Relaxed crystal structures

ScOI (C2/m), relaxed in r2SCAN+D4:
{"group": "C2/m", "cell": {"a": 19.516, "b": 3.856, "c": 7.2, "beta": 93.53}, "sites": [["Sc", "4i", 0.2003, 0, 0.1173], ["Sc", "4i", 0.2018, 0, 0.616], ["O", "4i", 0.2552, 0, 0.3719], ["O", "4i", 0.2554, 0, 0.8799], ["I", "4i", 0.085, 0, 0.8436], ["I", "4i", 0.3964, 0, 0.6492]]}

ThOS (P4/nmm), relaxed in r2SCAN+D4:
{"group": "P4/nmm", "origin": 2, "cell": {"a": 3.968, "c": 6.75}, "sites": [["Th", "2c", 0.25, 0.25, 0.1998], ["O", "2a", 0.75, 0.25, 0], ["S", "2c", 0.25, 0.25, 0.6391]]}

TiOCl (Pmmn), relaxed in r2SCAN+D4:
{"group": "Pmmn", "origin": 2, "cell": {"a": 3.365, "b": 3.763, "c": 8.106}, "sites": [["Ti", "2a", 0.25, 0.25, 0.1192], ["O", "2b", 0.25, 0.75, 0.0564], ["Cl", "2b", 0.25, 0.75, 0.6699]]}

TiOF (P21/c), relaxed in r2SCAN+D4:
{"group": "P2_1/c", "cell": {"a": 6.058, "b": 4.759, "c": 5.623, "beta": 122.44}, "sites": [["Ti", "4e", 0.2166, 1.0147, -0.0118], ["O", "4e", 0.1061, 0.2041, 0.2084], ["F", "4e", 0.4019, 0.6927, 0.3015]]}

TiOF (P21/c), no spin, relaxed in r2SCAN+D4:
{"group": "P2_1/c", "cell": {"a": 5.964, "b": 4.709, "c": 5.629, "beta": 122.22}, "sites": [["Ti", "4e", 0.2081, 1.0038, -0.0135], ["O", "4e", 0.122, 0.2215, 0.2132], ["F", "4e", 0.4033, 0.7015, 0.2945]]}

ZrOF (P21/c), relaxed in r2SCAN+D4:
{"group": "P2_1/c", "cell": {"a": 6.531, "b": 4.916, "c": 6.065, "beta": 123.06}, "sites": [["Zr", "4e", 0.207, -0.0075, 0.978], ["O", "4e", 0.1374, 0.2301, 0.2092], ["F", "4e", 0.4135, 0.6991, 0.2981]]}

ThCO (C2/m), relaxed in r2SCAN+D4:
{"group": "C2/m", "cell": {"a": 6.891, "b": 3.933, "c": 6.813, "beta": 96.98}, "sites": [["Th", "4i", 0.301, 0, 0.2626], ["O", "4i", 0.3459, 0, 0.6217], ["C", "4i", 0.9392, 0, 0.0698]]}

PaON (P4/nmm), relaxed in r2SCAN+D4:
{"group": "P4/nmm", "origin": 2, "cell": {"a": 3.812, "c": 5.412}, "sites": [["Pa", "2c", 0.25, 0.25, 0.2362], ["N", "2a", 0.75, 0.25, 0], ["O", "2b", 0.75, 0.25, 0.5]]}

ThPO (C2/m), relaxed in r2SCAN+rVV10:
{"group": "C2/m", "cell": {"a": 7.15, "b": 4.259, "c": 7.763, "beta": 98.69}, "sites": [["Th", "4i", 0.2874, 0, 0.2996], ["O", "4i", 0.3441, 0, 0.6007], ["P", "4i", 0.9133, 0, 0.0999]]}

ThOSe (P4/nmm), relaxed in r2SCAN+D4:
{"group": "P4/nmm", "origin": 2, "cell": {"a": 4.03, "c": 7.039}, "sites": [["Th", "2c", 0.25, 0.25, 0.1882], ["O", "2a", 0.75, 0.25, 0], ["Se", "2c", 0.25, 0.25, 0.638]]}
